Relaxed point defects in ZrSn2O6 (Pnnm)

Each is one defect in a periodic cell, named by the atoms that it adds and removes. Nearby atoms may have rearranged, and its site needn't be the most stable one. Unless it was free, the lattice is the bulk crystal's, which may come from another functional.

Zr in place of one O atom (O71Sn24Zr13, charge +6), loosely relaxed in r2SCAN:
108
Lattice="0 9.6126 0 0 0 9.6405 14.4183 0 0" pbc="T T T"
O 8.089 8.045 0.031
O 12.946 8.022 0.069
O 8.734 0.953 1.488
O 13.204 1.097 1.489
Sn 11.988 6.919 1.517
O 0.976 8.662 1.455
O 3.881 1.008 1.573
Sn 2.443 2.445 1.557
Zr 7.139 2.46 1.569
Sn 12.355 3.12 1.62
O 0.896 3.826 1.588
O 5.653 3.876 1.57
O 10.543 3.891 1.558
O 13.249 5.306 1.566
O 8.64 5.706 1.578
O 3.9 5.801 1.611
Zr 7.021 7.096 1.588
Sn 2.533 7.264 1.55
O 5.588 8.633 1.613
O 10.681 8.804 1.64
Zr 12.15 0.127 2.879
O 13.08 7.932 3.081
O 8.046 8.118 3.143
Sn 4.773 0.077 3.197
Sn 9.232 0.068 3.217
O 6.345 1.395 3.181
O 1.535 1.505 3.202
O 10.895 1.644 3.232
O 8.145 3.315 3.201
O 3.283 3.402 3.177
Sn 4.773 4.782 3.2
Sn 9.502 4.82 3.197
Zr 0.201 4.882 3.246
O 6.248 6.193 3.249
O 11.014 6.262 3.172
O 1.475 6.465 3.175
O 3.055 8.43 3.228
Zr 0.738 9.337 3.301
O 13.094 3.315 3.405
O 13.449 0.665 4.438
O 10.712 8.821 4.559
O 3.889 1.016 4.814
Zr 7.131 2.447 4.826
Sn 2.467 2.47 4.831
Sn 11.894 2.542 4.81
O 1.032 3.946 4.803
O 5.639 3.852 4.82
O 10.542 3.997 4.802
O 3.872 5.741 4.786
O 13.486 5.746 4.776
O 8.657 5.762 4.8
Sn 11.953 7.081 4.813
Zr 7.142 7.218 4.824
O 5.635 8.677 4.778
O 8.648 0.917 4.907
Sn 2.532 7.197 4.878
O 1.023 8.571 5.065
O 11.132 1.439 6.341
O 13.033 3.284 6.299
Sn 4.796 0.047 6.417
Zr 14.295 0.059 6.393
O 6.285 1.444 6.429
O 1.385 1.519 6.355
O 8.145 3.347 6.397
O 3.32 3.366 6.444
Sn 4.761 4.819 6.44
Sn 9.543 4.835 6.412
Zr 0.055 4.886 6.398
O 1.541 6.288 6.447
O 6.231 6.261 6.399
O 11.005 6.295 6.434
O 8.217 8.141 6.41
O 12.851 8.134 6.357
O 3.399 8.174 6.437
Sn 9.665 9.596 6.424
Sn 12.049 2.504 7.843
O 13.287 0.902 8.042
O 3.832 0.951 8.014
Sn 2.39 2.378 7.992
Zr 7.196 2.417 8.013
O 0.916 3.834 7.976
O 10.524 3.803 8.017
O 5.694 3.868 8.021
O 8.651 5.719 8.005
O 3.833 5.784 8.019
O 13.482 5.752 8.02
Zr 7.129 7.195 7.994
Sn 12.016 7.201 8.01
Sn 2.43 7.304 8.008
O 0.848 8.718 7.971
O 5.733 8.725 8.019
O 8.829 0.966 8.069
O 10.65 8.759 8.084
O 12.961 3.297 9.422
Zr 0.183 4.84 9.541
Sn 4.797 0.046 9.613
Zr 14.391 0.019 9.582
O 6.297 1.432 9.62
O 1.424 1.498 9.629
O 8.134 3.346 9.631
O 3.249 3.403 9.59
Sn 4.73 4.807 9.592
Sn 9.526 4.804 9.593
O 6.21 6.224 9.575
O 1.512 6.341 9.635
O 10.967 6.272 9.555
O 3.339 8.217 9.593
Sn 9.47 9.428 9.618

Zr in place of one O atom (O71Sn24Zr13, charge +3, atomic moments summing to 0.8 μB), loosely relaxed in r2SCAN:
108
Lattice="0 9.6126 0 0 0 9.6405 14.4183 0 0" pbc="T T T"
O 1.547 1.476 0.004
O 8.14 8.137 0.01
O 11.179 6.109 0.2
O 12.842 3.404 0.324
Zr 11.819 1.771 1.526
O 10.802 9.122 1.518
O 13.473 0.755 1.563
O 3.902 0.946 1.588
O 8.761 0.994 1.572
Sn 2.504 2.402 1.595
Zr 7.097 2.353 1.577
O 10.349 3.649 1.569
O 0.984 3.795 1.609
O 5.641 3.836 1.591
O 8.654 5.696 1.588
O 3.901 5.768 1.588
O 13.64 5.853 1.633
Sn 2.478 7.213 1.594
Zr 7.118 7.182 1.577
Sn 12.139 7.587 1.583
O 0.955 8.582 1.608
O 5.641 8.626 1.582
Sn 12.021 4.715 1.662
O 12.802 3.344 3.033
O 11.149 6.102 3.014
O 8.142 8.123 3.129
O 6.259 1.367 3.187
O 1.539 1.477 3.184
O 8.028 3.308 3.199
O 3.279 3.402 3.226
Sn 4.776 4.81 3.211
Sn 9.392 4.759 3.249
O 1.56 6.248 3.213
O 6.281 6.212 3.209
O 3.304 8.163 3.22
Zr 0.151 9.585 3.248
Sn 4.766 9.582 3.2
Sn 9.529 9.597 3.224
O 11.04 1.399 3.333
Zr 0.28 4.723 3.286
O 12.965 8.162 3.31
O 13.531 1.018 4.747
O 13.468 5.637 4.723
O 10.486 8.511 4.734
O 3.873 0.924 4.798
O 8.653 0.867 4.822
Zr 7.139 2.344 4.818
Sn 2.452 2.369 4.835
Sn 11.994 2.417 4.84
O 5.675 3.845 4.801
O 10.516 3.854 4.759
O 3.865 5.753 4.811
O 8.699 5.755 4.847
Sn 12.01 7.121 4.802
Sn 2.423 7.204 4.844
Zr 7.175 7.221 4.806
O 0.947 8.638 4.844
O 5.689 8.663 4.802
O 0.905 3.748 4.901
O 11.085 1.33 6.344
Zr 14.342 0.044 6.411
O 1.522 1.42 6.415
O 6.216 1.414 6.412
O 3.352 3.332 6.411
O 8.109 3.331 6.391
Sn 9.619 4.746 6.414
Sn 4.78 4.806 6.406
Zr 14.288 4.776 6.438
O 1.451 6.225 6.408
O 6.258 6.243 6.393
O 11.134 6.152 6.409
O 3.349 8.121 6.415
O 8.115 8.143 6.41
O 12.924 8.072 6.401
Sn 9.64 9.506 6.37
Sn 4.76 9.59 6.412
O 12.809 3.279 6.526
O 8.695 0.922 7.921
O 0.959 8.611 7.943
O 3.869 0.928 8.02
Sn 2.452 2.378 7.993
Zr 7.147 2.377 7.985
O 0.93 3.774 7.966
O 5.682 3.856 8.009
O 3.868 5.747 8.011
O 8.696 5.774 7.971
Sn 12.014 7.121 8.014
Sn 2.422 7.177 7.985
Zr 7.157 7.209 7.992
O 10.526 8.556 8.026
O 5.678 8.655 8.016
O 13.566 0.95 8.077
Sn 11.781 2.19 8.116
O 10.485 3.864 8.063
O 13.487 5.672 8.125
Sn 9.518 0.002 9.529
O 12.991 8.143 9.509
O 6.268 1.368 9.603
O 8.031 3.326 9.615
O 3.298 3.387 9.606
Zr 0.227 4.709 9.575
Sn 4.777 4.805 9.609
Sn 9.416 4.783 9.568
O 1.541 6.244 9.633
O 6.277 6.205 9.597
O 3.282 8.174 9.602
Zr 0.196 9.552 9.555
Sn 4.763 9.587 9.611

Zr in place of one O atom (O71Sn24Zr13, charge +1, atomic moments summing to 0.8 μB), loosely relaxed in r2SCAN:
108
Lattice="0 9.6126 0 0 0 9.6405 14.4183 0 0" pbc="T T T"
Sn 4.731 0.041 0
O 1.544 1.48 0.001
O 6.225 1.463 0
Zr 9.703 2.099 0
O 13.101 3.342 0.002
O 3.333 3.393 0.001
O 8.052 3.416 0.002
Zr 0.129 4.763 0
Sn 4.742 4.88 0.001
Sn 9.491 5.09 0
O 1.572 6.282 0.001
O 6.232 6.296 0
O 11.006 6.442 -0.001
O 8.205 8.053 0.001
O 3.327 8.192 0.001
O 12.841 8.188 -0.001
Sn 10.027 8.993 -0.001
Zr 0.094 9.579 0
O 10.372 3.837 1.444
O 13.587 0.901 1.599
O 3.888 0.998 1.621
Sn 12.125 2.325 1.585
Sn 2.442 2.435 1.621
O 5.664 3.938 1.603
O 13.552 5.748 1.565
O 3.875 5.797 1.625
Sn 2.43 7.226 1.617
Zr 7.132 7.271 1.627
O 0.95 8.614 1.618
O 5.685 8.748 1.597
O 8.754 1.182 1.671
Zr 7.014 2.408 1.664
O 0.991 3.861 1.654
O 8.667 5.824 1.686
Sn 12.108 7.132 1.669
O 10.521 8.389 1.881
Sn 4.758 0.018 3.234
Sn 9.625 0.023 3.23
O 1.526 1.478 3.212
O 12.899 3.33 3.194
O 3.362 3.372 3.226
O 8.054 3.433 3.188
Zr 0.01 4.813 3.226
Sn 9.615 4.769 3.205
Sn 4.776 4.861 3.233
O 11.193 6.074 3.218
O 1.507 6.283 3.22
O 6.259 6.296 3.234
O 3.342 8.167 3.212
O 8.057 8.288 3.197
Zr 0.036 9.604 3.231
O 11.14 1.38 3.26
O 6.227 1.469 3.264
O 12.969 8.09 3.262
O 3.842 0.953 4.82
O 8.719 0.984 4.82
O 13.537 0.967 4.82
Sn 2.428 2.431 4.821
Sn 12.003 2.374 4.82
Zr 7.247 2.474 4.82
O 0.934 3.841 4.82
O 10.464 3.763 4.82
O 5.707 3.919 4.821
O 13.505 5.747 4.82
O 3.855 5.782 4.821
O 8.75 5.774 4.82
Sn 2.42 7.226 4.821
Sn 11.964 7.158 4.82
Zr 7.24 7.257 4.82
O 10.468 8.574 4.82
O 0.989 8.67 4.821
O 5.685 8.692 4.821
Sn 4.758 0.018 6.408
Sn 9.625 0.023 6.41
O 11.14 1.378 6.378
O 1.526 1.478 6.429
O 6.227 1.469 6.377
O 12.898 3.329 6.447
O 3.362 3.372 6.416
Zr 0.008 4.812 6.414
Sn 9.615 4.769 6.435
Sn 4.775 4.861 6.41
O 11.194 6.074 6.421
O 1.507 6.283 6.42
O 6.257 6.296 6.407
O 12.969 8.091 6.378
O 3.342 8.166 6.43
O 8.058 8.288 6.445
Zr 0.036 9.605 6.409
O 8.054 3.433 6.454
O 10.522 8.389 7.758
O 13.589 0.902 8.042
O 3.887 0.998 8.021
O 8.753 1.183 7.97
Sn 2.442 2.435 8.021
Zr 7.014 2.408 7.976
O 0.99 3.86 7.987
O 5.664 3.938 8.04
O 3.874 5.797 8.017
O 8.666 5.824 7.954
Sn 12.108 7.132 7.97
Sn 2.429 7.225 8.025
Zr 7.131 7.271 8.014
O 0.95 8.614 8.022
O 5.685 8.748 8.044
Sn 12.124 2.323 8.057
O 13.552 5.748 8.076
O 10.37 3.839 8.197

Zr in place of one O atom (O71Sn24Zr13, charge +5, atomic moments summing to 0.6 μB), loosely relaxed in r2SCAN:
108
Lattice="0 9.6126 0 0 0 9.6405 14.4183 0 0" pbc="T T T"
O 8.093 8.055 0.026
O 12.753 3.289 0.223
O 11.18 6.102 0.205
O 8.833 1 1.549
O 10.798 9.078 1.493
O 13.438 0.729 1.57
O 3.922 0.972 1.591
Zr 11.776 1.713 1.556
Sn 2.485 2.391 1.594
Zr 7.099 2.369 1.587
O 10.338 3.652 1.565
O 0.928 3.774 1.584
O 5.625 3.819 1.598
Sn 12.031 4.66 1.613
O 8.653 5.701 1.602
O 3.921 5.788 1.593
O 13.612 5.832 1.592
Zr 7.041 7.126 1.602
Sn 2.503 7.238 1.596
Sn 12.136 7.538 1.577
O 0.944 8.58 1.607
O 5.63 8.621 1.588
O 12.778 3.291 2.973
O 11.176 6.095 2.969
O 8.141 8.116 3.105
O 6.305 1.352 3.189
O 1.521 1.472 3.185
O 8.055 3.3 3.207
O 3.228 3.424 3.216
Sn 4.76 4.798 3.222
Sn 9.398 4.767 3.247
O 1.561 6.264 3.2
O 3.299 8.197 3.224
Sn 4.779 9.603 3.207
Sn 9.508 9.58 3.247
Zr 0.303 4.731 3.27
O 6.283 6.191 3.261
O 12.925 8.153 3.283
Zr 0.142 9.582 3.251
O 11.02 1.364 3.351
O 13.507 1.011 4.749
O 10.538 3.87 4.744
O 13.464 5.652 4.685
O 3.89 0.951 4.801
Zr 7.142 2.348 4.826
Sn 2.443 2.372 4.835
Sn 11.991 2.416 4.808
O 5.656 3.817 4.804
O 3.852 5.752 4.815
O 8.738 5.775 4.843
Sn 12.001 7.112 4.799
Sn 2.44 7.227 4.836
Zr 7.201 7.249 4.823
O 10.488 8.507 4.758
O 5.705 8.675 4.807
O 8.668 0.858 4.854
O 0.903 3.772 4.896
O 0.915 8.633 4.856
Sn 4.779 0 6.415
Zr 14.337 0.039 6.413
O 1.496 1.421 6.413
O 6.26 1.406 6.432
O 11.11 1.382 6.392
O 3.331 3.336 6.413
O 8.141 3.328 6.399
O 12.845 3.343 6.439
Sn 9.626 4.745 6.411
Sn 4.769 4.797 6.404
Zr 14.342 4.856 6.412
O 11.14 6.146 6.423
O 6.272 6.22 6.37
O 1.463 6.267 6.412
O 12.915 8.059 6.403
O 3.351 8.16 6.405
Sn 9.665 9.531 6.41
O 8.137 8.149 6.459
O 0.911 3.779 7.935
O 0.932 8.63 7.95
O 3.883 0.947 8.023
O 8.773 0.945 8.002
Sn 2.442 2.372 7.987
Zr 7.158 2.39 7.998
Sn 11.954 2.376 8.016
O 5.672 3.84 8.012
O 3.877 5.766 8.007
O 8.722 5.764 7.975
Sn 12.02 7.118 8.017
Sn 2.453 7.226 7.981
Zr 7.11 7.166 7.985
O 5.674 8.646 8.021
O 13.476 0.971 8.109
O 10.505 3.84 8.094
O 13.47 5.655 8.136
O 10.552 8.579 8.08
O 12.985 8.116 9.526
O 6.314 1.352 9.612
O 1.527 1.472 9.637
O 8.03 3.343 9.628
O 3.239 3.411 9.607
Zr 0.298 4.744 9.55
Sn 4.751 4.784 9.609
Sn 9.398 4.793 9.585
O 6.27 6.16 9.599
O 1.567 6.267 9.621
O 3.28 8.211 9.605
Zr 0.189 9.549 9.578
Sn 9.428 9.495 9.566
Sn 4.779 9.608 9.614

Sn in place of one O atom (O71Sn25Zr12, charge +2), loosely relaxed in r2SCAN:
108
Lattice="0 9.6126 0 0 0 9.6405 14.4183 0 0" pbc="T T T"
O 8.351 3.169 -0.001
O 12.997 3.321 -0.001
Sn 4.685 4.856 -0.001
O 3.334 8.202 -0.001
O 13.42 0.948 1.588
O 3.885 0.986 1.607
Sn 2.429 2.41 1.617
O 0.967 3.846 1.646
O 5.684 3.944 1.587
O 10.586 3.939 1.572
O 8.664 5.732 1.609
O 13.516 5.689 1.551
O 3.832 5.795 1.628
Zr 7.066 7.165 1.639
Sn 2.421 7.281 1.611
O 0.922 8.69 1.597
O 5.694 8.725 1.604
O 8.71 1.1 1.732
Zr 7.062 2.417 1.665
Sn 12.108 2.519 1.665
Sn 12.154 7.136 1.691
O 10.635 8.459 1.913
Zr 0.008 0.031 3.225
Sn 4.777 0.035 3.225
Sn 9.62 0.02 3.225
O 1.495 1.498 3.214
O 6.247 1.481 3.249
O 11.09 1.494 3.183
O 3.355 3.354 3.207
O 8.085 3.442 3.19
Sn 4.749 4.845 3.23
Sn 9.623 4.816 3.218
Zr 0.056 4.851 3.242
O 11.186 6.14 3.239
O 1.487 6.351 3.207
O 3.345 8.194 3.212
O 8.097 8.2 3.161
O 12.956 3.37 3.269
O 6.234 6.263 3.277
O 13.032 8.078 3.267
O 3.849 0.959 4.819
O 8.712 0.962 4.818
O 13.455 0.959 4.818
Sn 2.436 2.432 4.819
Sn 11.972 2.395 4.818
Zr 7.247 2.493 4.818
O 10.47 3.798 4.819
O 0.991 3.889 4.819
O 5.676 3.891 4.819
O 3.806 5.765 4.819
O 8.753 5.803 4.818
O 13.526 5.767 4.818
Sn 11.992 7.191 4.818
Sn 2.421 7.273 4.819
Zr 7.247 7.287 4.82
O 0.976 8.733 4.818
O 5.708 8.72 4.819
O 10.543 8.668 4.817
Zr 0.009 0.031 6.411
Sn 4.776 0.035 6.414
Sn 9.62 0.018 6.409
O 1.495 1.499 6.423
O 6.247 1.481 6.388
O 3.355 3.353 6.431
O 8.083 3.444 6.446
O 12.952 3.369 6.369
Sn 4.749 4.846 6.409
Sn 9.623 4.818 6.418
Zr 0.054 4.851 6.396
O 11.19 6.139 6.398
O 6.233 6.263 6.361
O 1.486 6.351 6.43
O 13.032 8.078 6.371
O 3.345 8.194 6.426
O 11.092 1.489 6.452
O 8.096 8.203 6.478
O 10.632 8.457 7.722
O 8.711 1.104 7.902
Sn 12.153 7.137 7.947
O 13.424 0.949 8.048
O 3.884 0.986 8.031
Sn 2.428 2.411 8.021
Zr 7.06 2.42 7.97
Sn 12.106 2.516 7.974
O 0.966 3.846 7.99
O 8.664 5.734 8.028
O 3.83 5.793 8.01
Zr 7.066 7.164 7.997
Sn 2.421 7.281 8.027
O 0.922 8.689 8.039
O 5.694 8.725 8.035
O 5.684 3.946 8.053
O 10.58 3.936 8.063
O 13.516 5.69 8.088
Zr 0.001 0.026 9.638
Sn 4.773 0.038 9.639
O 1.488 1.497 9.639
O 6.244 1.492 9.637
Sn 9.815 1.547 9.635
O 3.293 3.38 9.639
Zr 0.165 4.767 9.639
Sn 9.59 4.885 9.638
O 1.529 6.318 9.639
O 6.153 6.26 9.639
O 10.898 6.534 9.639
O 8.057 7.958 9.639
O 12.878 8.133 9.639
Sn 9.936 8.558 9.639

Sn in place of one O atom (O71Sn25Zr12, charge +4), loosely relaxed in r2SCAN:
108
Lattice="0 9.6126 0 0 0 9.6405 14.4183 0 0" pbc="T T T"
Sn 2.066 0.32 0.007
O 8.103 3.401 -0.001
Zr 14.343 4.827 0
Sn 4.86 4.858 -0.001
O 3.287 8.268 0.001
O 0.937 8.79 1.408
O 3.757 0.903 1.477
O 8.794 0.979 1.576
Zr 7.259 2.437 1.628
Sn 11.96 2.453 1.644
O 10.487 3.817 1.596
O 0.94 3.875 1.581
O 5.703 3.896 1.61
O 3.851 5.747 1.597
O 8.72 5.725 1.629
O 13.439 5.73 1.615
Sn 2.374 7.142 1.632
Zr 7.278 7.207 1.62
O 10.55 8.624 1.615
O 5.708 8.674 1.645
O 13.49 1.06 1.7
Sn 2.525 2.646 1.708
Sn 11.887 7.079 1.658
Sn 4.758 0 3.217
Sn 9.647 0.004 3.215
O 11.1 1.44 3.213
O 1.55 1.517 3.158
O 6.204 1.458 3.159
O 8.123 3.336 3.249
O 12.898 3.353 3.234
Sn 9.6 4.763 3.242
Zr 14.374 4.806 3.234
Sn 4.859 4.881 3.228
O 1.445 6.321 3.228
O 6.29 6.314 3.207
O 12.957 8.121 3.159
O 3.269 8.199 3.168
O 8.165 8.198 3.208
Zr 0.035 9.609 3.218
O 3.408 3.42 3.298
O 11.061 6.215 3.276
O 3.836 0.948 4.819
O 8.691 0.916 4.818
O 13.539 0.953 4.822
Sn 2.407 2.413 4.821
Zr 7.152 2.352 4.818
Sn 11.993 2.371 4.818
O 10.527 3.815 4.818
O 0.94 3.855 4.822
O 5.748 3.927 4.82
O 8.68 5.727 4.818
O 3.898 5.824 4.82
O 13.487 5.78 4.817
Sn 2.433 7.235 4.82
Sn 12.022 7.234 4.819
Zr 7.245 7.258 4.82
O 0.973 8.699 4.813
O 5.668 8.69 4.821
O 10.591 8.689 4.819
O 3.407 3.421 6.343
Sn 4.756 0.002 6.423
Sn 9.646 0.004 6.423
O 11.095 1.444 6.421
O 8.122 3.335 6.389
O 12.893 3.359 6.402
Sn 9.599 4.763 6.395
Zr 14.373 4.807 6.404
Sn 4.859 4.881 6.412
O 11.06 6.215 6.361
O 1.439 6.33 6.413
O 6.291 6.313 6.43
O 8.165 8.198 6.431
Zr 0.042 9.603 6.418
O 1.554 1.51 6.481
O 6.204 1.458 6.478
O 12.963 8.117 6.478
O 3.262 8.205 6.472
O 13.484 1.06 7.926
Sn 2.524 2.642 7.93
Zr 7.259 2.437 8.011
Sn 11.958 2.454 7.99
O 10.486 3.819 8.041
O 5.704 3.897 8.029
O 8.719 5.724 8.008
O 13.439 5.729 8.025
O 3.854 5.753 8.041
Sn 2.375 7.146 8.009
Sn 11.887 7.079 7.978
Zr 7.277 7.206 8.019
O 10.553 8.626 8.022
O 5.707 8.673 7.993
O 8.794 0.979 8.061
O 0.939 3.872 8.057
O 3.756 0.902 8.166
O 0.927 8.797 8.243
Zr 13.6 0.067 9.633
O 11.409 1.191 9.638
O 6.333 1.488 9.639
O 12.885 3.326 9.637
O 3.345 3.384 9.639
Sn 9.579 4.784 9.639
O 11.03 6.189 9.638
O 1.482 6.296 9.639
O 6.287 6.307 9.639
O 12.796 7.955 9.639
O 8.134 8.207 9.639
Sn 5.065 9.596 9.639
Sn 9.661 9.576 9.639

Sn in place of one O atom (O71Sn25Zr12, charge +6), loosely relaxed in r2SCAN:
108
Lattice="0 9.6126 0 0 0 9.6405 14.4183 0 0" pbc="T T T"
Sn 3.988 0.103 0.018
O 1.789 1.275 0.005
O 11.093 1.515 0
O 8.194 3.306 -0.001
O 3.318 3.371 0.005
Zr 14.349 4.816 0.001
Sn 4.675 4.866 0.002
O 1.473 6.213 0
O 6.17 6.312 0.004
O 11.019 6.329 -0.001
O 3.258 7.959 0.002
O 12.851 8.19 0.002
Sn 9.94 9.547 0.002
Zr 0.008 9.584 0.002
O 8.423 0.854 1.334
O 5.729 8.958 1.33
O 13.522 0.974 1.583
Sn 12.048 2.391 1.627
Sn 2.357 2.51 1.645
O 0.862 3.835 1.593
O 10.521 3.801 1.641
O 5.771 3.99 1.586
O 8.599 5.487 1.612
O 3.852 5.767 1.636
O 13.467 5.767 1.624
Sn 12.049 7.207 1.625
O 0.936 8.635 1.607
O 3.926 1.147 1.679
Zr 7.192 6.916 1.661
Sn 2.316 7.128 1.651
O 10.552 8.678 1.665
Zr 7.417 2.833 1.796
O 6.337 1.551 3.023
O 8.096 8.148 3.062
Zr 0.021 0.015 3.22
Sn 4.821 0.093 3.208
O 1.533 1.478 3.222
O 10.954 1.46 3.181
O 12.906 3.289 3.236
O 3.312 3.404 3.225
Sn 4.725 4.843 3.247
Zr 14.39 4.798 3.243
O 11.064 6.326 3.19
O 3.427 8.203 3.151
O 12.92 8.165 3.219
Sn 9.597 9.554 3.24
Sn 9.75 4.82 3.269
O 1.495 6.288 3.283
O 6.229 6.294 3.288
O 8.243 3.385 3.441
O 8.566 0.793 4.821
O 13.437 0.911 4.822
O 4.014 1.088 4.828
Zr 7.035 2.263 4.82
Sn 11.976 2.333 4.821
Sn 2.415 2.432 4.826
O 0.915 3.843 4.823
O 5.675 3.858 4.819
O 10.663 3.901 4.819
O 13.432 5.743 4.823
O 3.868 5.819 4.82
O 8.768 5.822 4.814
Sn 12.023 7.234 4.821
Sn 2.467 7.302 4.822
Zr 7.293 7.307 4.817
O 10.471 8.606 4.825
O 1.002 8.719 4.821
O 5.855 8.884 4.821
O 8.245 3.393 6.183
O 6.227 6.287 6.333
Zr 0.02 0.014 6.424
Sn 4.826 0.087 6.444
O 1.542 1.471 6.431
O 12.906 3.29 6.406
O 3.316 3.397 6.429
Sn 4.72 4.841 6.391
Sn 9.749 4.827 6.366
Zr 14.392 4.797 6.404
O 1.497 6.287 6.362
O 12.923 8.163 6.424
Sn 9.589 9.557 6.41
O 10.957 1.458 6.457
O 11.065 6.328 6.451
O 3.422 8.204 6.49
O 6.338 1.562 6.623
O 8.1 8.131 6.574
Zr 7.426 2.854 7.836
O 3.951 1.142 7.993
Sn 12.046 2.39 8.012
Sn 2.362 2.502 8.009
O 10.517 3.799 7.994
O 8.588 5.476 8.024
O 3.858 5.773 8.006
O 13.467 5.767 8.02
Zr 7.171 6.907 7.967
Sn 2.318 7.131 7.992
Sn 12.049 7.208 8.018
O 0.935 8.635 8.038
O 10.557 8.679 7.979
O 13.522 0.973 8.061
O 0.866 3.832 8.052
O 5.777 4.002 8.053
O 8.445 0.858 8.269
O 5.75 8.91 8.26
Sn 7.073 0.026 9.609
O 12.844 3.367 9.639
Sn 9.775 4.743 9.638
O 8.225 8.028 9.632

Sn in place of one O atom (O71Sn25Zr12, charge +3, atomic moments summing to 0.8 μB), loosely relaxed in r2SCAN:
108
Lattice="0 9.6126 0 0 0 9.6405 14.4183 0 0" pbc="T T T"
Sn 4.688 4.853 -0.001
O 1.526 6.306 -0.001
Sn 9.919 8.505 -0.001
O 10.568 3.888 1.549
O 13.421 0.947 1.59
O 3.893 0.99 1.609
Sn 2.432 2.411 1.618
O 0.951 3.833 1.644
O 5.688 3.941 1.588
O 8.677 5.745 1.607
O 13.501 5.675 1.551
O 3.844 5.798 1.627
Zr 7.048 7.159 1.649
Sn 2.423 7.275 1.611
O 0.918 8.682 1.599
O 5.693 8.722 1.604
O 8.704 1.03 1.653
Zr 7.037 2.405 1.668
Sn 12.136 2.517 1.688
Sn 12.171 7.149 1.686
O 10.68 8.561 1.845
O 8.122 8.193 3.149
Zr 0.018 0.028 3.229
Sn 4.775 0.031 3.227
Sn 9.613 0.03 3.224
O 1.497 1.497 3.216
O 11.073 1.51 3.174
O 3.355 3.356 3.207
O 8.11 3.407 3.169
Sn 4.749 4.846 3.231
Sn 9.622 4.809 3.213
Zr 0.065 4.854 3.244
O 11.151 6.18 3.212
O 1.488 6.35 3.207
O 3.344 8.192 3.212
O 6.258 1.47 3.257
O 12.954 3.377 3.286
O 6.242 6.263 3.282
O 13.019 8.083 3.268
O 3.852 0.958 4.819
O 8.711 0.967 4.818
O 13.446 0.953 4.818
Sn 2.439 2.432 4.819
Sn 11.967 2.391 4.819
Zr 7.247 2.504 4.818
O 10.485 3.816 4.818
O 0.993 3.892 4.819
O 5.688 3.896 4.819
O 3.811 5.765 4.819
O 8.742 5.779 4.817
O 13.509 5.763 4.819
Sn 11.984 7.187 4.818
Sn 2.425 7.271 4.819
Zr 7.26 7.289 4.818
O 0.973 8.727 4.819
O 5.717 8.716 4.819
O 10.543 8.676 4.818
Zr 0.017 0.03 6.408
Sn 4.774 0.031 6.411
Sn 9.613 0.028 6.412
O 1.497 1.497 6.422
O 6.256 1.471 6.379
O 3.355 3.355 6.431
O 12.952 3.376 6.355
Sn 4.749 4.846 6.407
Sn 9.622 4.811 6.422
Zr 0.063 4.852 6.393
O 11.149 6.183 6.424
O 1.488 6.349 6.43
O 6.242 6.263 6.355
O 13.018 8.085 6.368
O 3.344 8.192 6.427
O 11.073 1.505 6.461
O 8.109 3.408 6.468
O 8.122 8.193 6.489
O 10.681 8.563 7.794
O 13.424 0.948 8.047
O 3.893 0.99 8.029
O 8.702 1.031 7.98
Sn 2.431 2.411 8.02
Zr 7.036 2.406 7.967
Sn 12.131 2.514 7.951
O 0.951 3.833 7.993
O 8.676 5.746 8.028
O 3.843 5.798 8.012
Sn 12.171 7.15 7.951
Zr 7.048 7.16 7.988
Sn 2.422 7.275 8.027
O 0.917 8.682 8.038
O 5.693 8.722 8.035
O 5.688 3.942 8.05
O 10.567 3.893 8.084
O 13.502 5.676 8.087
Zr 0.02 0.025 9.638
Sn 4.764 0.035 9.639
O 1.495 1.495 9.639
O 6.239 1.487 9.638
Sn 9.794 1.65 9.635
O 8.328 3.19 9.639
O 12.964 3.296 9.639
O 3.29 3.383 9.639
Zr 0.163 4.765 9.639
Sn 9.583 4.897 9.637
O 6.172 6.252 9.639
O 10.889 6.546 9.638
O 8.041 7.999 9.639
O 12.891 8.13 9.639
O 3.327 8.2 9.639
